Relaxed structures: P-3m1 HfS2(0001) on Ibam SiSe2(010)

10 cells of HfS2(0001) on 3 of SiSe2(010), with [1-100] along [100]; the film is strained by −3.3% and −4.4% in the plane and +3.7% along its normal. The learned potential PET-MAD placed the film on the substrate, for up to three pairs of terminations. DFT then relaxed up to 6 Å on each side of the interface, with the rest of the substrate held and the rest of the film rigid, and the same atoms of each slab alone.

The interface (40 Hf, 80 S, 48 Se and 24 Si atoms), relaxed in r2SCAN+rVV10:
192
Lattice="0 6.0077 0 -17.5523 0 0 0 0 56" pbc="T T F"
Se -14.628 1.771 7.33
Se -8.777 1.771 7.33
Se -2.926 1.771 7.33
Se -11.704 4.267 7.34
Se -5.853 4.267 7.34
Se -0.002 4.267 7.34
Si -16.093 3.014 8.556
Si -13.165 3.014 8.559
Si -10.242 3.014 8.556
Si -7.315 3.014 8.559
Si -4.391 3.014 8.556
Si -1.464 3.014 8.559
Se -11.702 1.739 9.76
Se -5.851 1.739 9.76
Se -0.001 1.739 9.76
Se -14.63 4.278 9.769
Se -8.78 4.278 9.769
Se -2.929 4.278 9.769
Se -14.627 1.283 12.223
Se -8.776 1.283 12.223
Se -2.925 1.283 12.223
Se -11.701 4.725 12.223
Se -5.851 4.725 12.223
Se 0 4.725 12.223
Si -16.09 0 13.419
Si -13.164 0 13.419
Si -10.239 0 13.419
Si -7.313 0 13.419
Si -4.388 0 13.419
Si -1.463 0 13.419
Se -11.701 1.283 14.615
Se -5.851 1.283 14.615
Se 0 1.283 14.615
Se -14.627 4.725 14.615
Se -8.776 4.725 14.615
Se -2.925 4.725 14.615
Se -14.627 1.721 17.044
Se -8.776 1.721 17.044
Se -2.925 1.721 17.044
Se -11.701 4.287 17.044
Se -5.851 4.287 17.044
Se 0 4.287 17.044
Si -16.09 3.004 18.24
Si -13.164 3.004 18.24
Si -10.239 3.004 18.24
Si -7.313 3.004 18.24
Si -4.388 3.004 18.24
Si -1.463 3.004 18.24
Se -11.701 1.721 19.436
Se -5.851 1.721 19.436
Se 0 1.721 19.436
Se -14.627 4.287 19.436
Se -8.776 4.287 19.436
Se -2.925 4.287 19.436
Se -14.621 1.278 21.812
Se -11.674 4.729 21.841
Se -0.023 4.736 21.825
Se -8.745 1.284 21.894
Se -2.962 1.284 21.881
Se -5.854 4.696 21.919
Si -16.091 0 23.003
Si -1.46 0.018 23.046
Si -13.165 6 23.013
Si -10.24 0.013 23.064
Si -7.315 5.988 23.113
Si -4.386 5.987 23.104
Se -17.527 1.298 24.21
Se -11.731 1.279 24.234
Se -14.636 4.706 24.18
Se -5.846 1.208 24.35
Se -8.812 4.761 24.318
Se -2.881 4.755 24.296
S -16.301 2.943 27.5
S -12.789 2.943 27.509
S -9.273 2.936 27.527
S -5.773 2.943 27.544
S -2.271 2.938 27.517
S -11.026 5.944 27.528
S -7.519 5.947 27.549
S -4.028 5.948 27.544
S -0.514 5.944 27.517
S -14.543 5.953 27.518
Hf -16.303 0.933 29.007
Hf -12.79 0.933 29.016
Hf -9.281 0.929 29.035
Hf -2.261 0.93 29.023
Hf -14.547 3.939 29.009
Hf -11.035 3.936 29.018
Hf -7.527 3.939 29.041
Hf -4.014 3.939 29.037
Hf -0.505 3.935 29.006
Hf -5.771 0.934 29.056
S -14.55 1.933 30.509
S -11.044 1.93 30.522
S -7.532 1.93 30.542
S -4.005 1.93 30.537
S -0.499 1.931 30.511
S -16.303 4.931 30.505
S -12.796 4.931 30.512
S -9.289 4.928 30.531
S -5.769 4.928 30.542
S -2.25 4.929 30.521
S -16.302 2.914 33.488
S -12.792 2.914 33.488
S -9.281 2.914 33.488
S -5.771 2.914 33.488
S -2.26 2.914 33.488
S -14.547 5.918 33.488
S -11.036 5.918 33.488
S -7.526 5.918 33.488
S -4.016 5.918 33.488
S -0.505 5.918 33.488
Hf -16.302 0.904 34.99
Hf -12.791 0.904 34.99
Hf -9.281 0.904 34.99
Hf -5.77 0.904 34.99
Hf -2.26 0.904 34.99
Hf -14.547 3.908 34.99
Hf -11.036 3.908 34.99
Hf -7.526 3.908 34.99
Hf -4.015 3.908 34.99
Hf -0.505 3.908 34.99
S -14.547 1.899 36.493
S -11.037 1.899 36.493
S -7.527 1.899 36.493
S -4.016 1.899 36.493
S -0.506 1.899 36.493
S -16.303 4.903 36.493
S -12.792 4.903 36.493
S -9.282 4.903 36.493
S -5.771 4.903 36.493
S -2.261 4.903 36.493
S -16.302 2.914 39.59
S -12.792 2.914 39.59
S -9.281 2.914 39.59
S -5.771 2.914 39.59
S -2.26 2.914 39.59
S -14.547 5.918 39.59
S -11.036 5.918 39.59
S -7.526 5.918 39.59
S -4.016 5.918 39.59
S -0.505 5.918 39.59
Hf -16.302 0.904 41.092
Hf -12.791 0.904 41.092
Hf -9.281 0.904 41.092
Hf -5.77 0.904 41.092
Hf -2.26 0.904 41.092
Hf -14.547 3.908 41.092
Hf -11.036 3.908 41.092
Hf -7.526 3.908 41.092
Hf -4.015 3.908 41.092
Hf -0.505 3.908 41.092
S -14.547 1.899 42.595
S -11.037 1.899 42.595
S -7.527 1.899 42.595
S -4.016 1.899 42.595
S -0.506 1.899 42.595
S -16.303 4.903 42.595
S -12.792 4.903 42.595
S -9.282 4.903 42.595
S -5.771 4.903 42.595
S -2.261 4.903 42.595
S -16.293 2.889 45.611
S -12.783 2.889 45.611
S -9.272 2.889 45.611
S -5.762 2.889 45.611
S -2.251 2.889 45.611
S -14.538 5.893 45.611
S -11.027 5.893 45.611
S -7.517 5.893 45.611
S -4.007 5.893 45.611
S -0.496 5.893 45.611
Hf -16.295 0.872 47.109
Hf -12.785 0.872 47.109
Hf -9.274 0.872 47.109
Hf -5.764 0.872 47.109
Hf -2.253 0.872 47.109
Hf -14.54 3.876 47.109
Hf -11.029 3.876 47.109
Hf -7.519 3.876 47.109
Hf -4.008 3.876 47.109
Hf -0.498 3.876 47.109
S -14.537 1.874 48.612
S -11.027 1.874 48.612
S -7.516 1.874 48.612
S -4.006 1.874 48.612
S -0.495 1.874 48.612
S -16.292 4.878 48.612
S -12.782 4.878 48.612
S -9.271 4.878 48.612
S -5.761 4.878 48.612
S -2.25 4.878 48.612

The strained slab of P-3m1 HfS2(0001) alone (40 Hf and 80 S atoms), relaxed in r2SCAN+rVV10:
120
Lattice="0 6.0077 0 -17.5523 0 0 0 0 34.56" pbc="T T F"
S -16.305 2.933 6.698
S -12.793 2.932 6.696
S -9.283 2.933 6.697
S -5.773 2.933 6.696
S -2.263 2.933 6.696
S -14.549 5.937 6.697
S -11.04 5.936 6.697
S -7.528 5.936 6.697
S -4.017 5.938 6.695
S -0.507 5.936 6.697
Hf -16.301 0.923 8.199
Hf -12.791 0.923 8.202
Hf -9.281 0.922 8.197
Hf -5.769 0.924 8.197
Hf -2.259 0.923 8.198
Hf -14.546 3.926 8.197
Hf -11.035 3.926 8.198
Hf -7.524 3.927 8.199
Hf -4.014 3.928 8.198
Hf -0.504 3.927 8.2
S -14.55 1.918 9.698
S -11.039 1.919 9.697
S -7.529 1.916 9.694
S -4.018 1.919 9.696
S -0.508 1.918 9.696
S -16.303 4.923 9.696
S -12.795 4.922 9.697
S -9.282 4.923 9.696
S -5.773 4.923 9.696
S -2.264 4.924 9.697
S -16.305 2.921 12.741
S -12.795 2.921 12.741
S -9.284 2.921 12.741
S -5.774 2.921 12.741
S -2.263 2.921 12.741
S -14.55 5.924 12.741
S -11.04 5.924 12.741
S -7.529 5.924 12.741
S -4.019 5.924 12.741
S -0.508 5.924 12.741
Hf -16.305 0.911 14.244
Hf -12.794 0.911 14.244
Hf -9.284 0.911 14.244
Hf -5.774 0.911 14.244
Hf -2.263 0.911 14.244
Hf -14.55 3.914 14.244
Hf -11.039 3.914 14.244
Hf -7.529 3.914 14.244
Hf -4.018 3.914 14.244
Hf -0.508 3.914 14.244
S -14.55 1.906 15.746
S -11.04 1.906 15.746
S -7.53 1.906 15.746
S -4.019 1.906 15.746
S -0.509 1.906 15.746
S -16.306 4.91 15.746
S -12.795 4.91 15.746
S -9.285 4.91 15.746
S -5.774 4.91 15.746
S -2.264 4.91 15.746
S -16.305 2.921 18.844
S -12.795 2.921 18.844
S -9.284 2.921 18.844
S -5.774 2.921 18.844
S -2.263 2.921 18.844
S -14.55 5.924 18.844
S -11.04 5.924 18.844
S -7.529 5.924 18.844
S -4.019 5.924 18.844
S -0.508 5.924 18.844
Hf -16.305 0.911 20.346
Hf -12.794 0.911 20.346
Hf -9.284 0.911 20.346
Hf -5.774 0.911 20.346
Hf -2.263 0.911 20.346
Hf -14.55 3.914 20.346
Hf -11.039 3.914 20.346
Hf -7.529 3.914 20.346
Hf -4.018 3.914 20.346
Hf -0.508 3.914 20.346
S -14.55 1.906 21.848
S -11.04 1.906 21.848
S -7.53 1.906 21.848
S -4.019 1.906 21.848
S -0.509 1.906 21.848
S -16.306 4.91 21.848
S -12.795 4.91 21.848
S -9.285 4.91 21.848
S -5.774 4.91 21.848
S -2.264 4.91 21.848
S -16.296 2.895 24.864
S -12.786 2.895 24.864
S -9.275 2.895 24.864
S -5.765 2.895 24.864
S -2.255 2.895 24.864
S -14.541 5.899 24.864
S -11.031 5.899 24.864
S -7.52 5.899 24.864
S -4.01 5.899 24.864
S -0.499 5.899 24.864
Hf -16.298 0.878 26.362
Hf -12.788 0.878 26.362
Hf -9.277 0.878 26.362
Hf -5.767 0.878 26.362
Hf -2.256 0.878 26.362
Hf -14.543 3.882 26.362
Hf -11.033 3.882 26.362
Hf -7.522 3.882 26.362
Hf -4.012 3.882 26.362
Hf -0.501 3.882 26.362
S -14.54 1.881 27.865
S -11.03 1.881 27.865
S -7.519 1.881 27.865
S -4.009 1.881 27.865
S -0.498 1.881 27.865
S -16.295 4.884 27.865
S -12.785 4.884 27.865
S -9.274 4.884 27.865
S -5.764 4.884 27.865
S -2.253 4.884 27.865
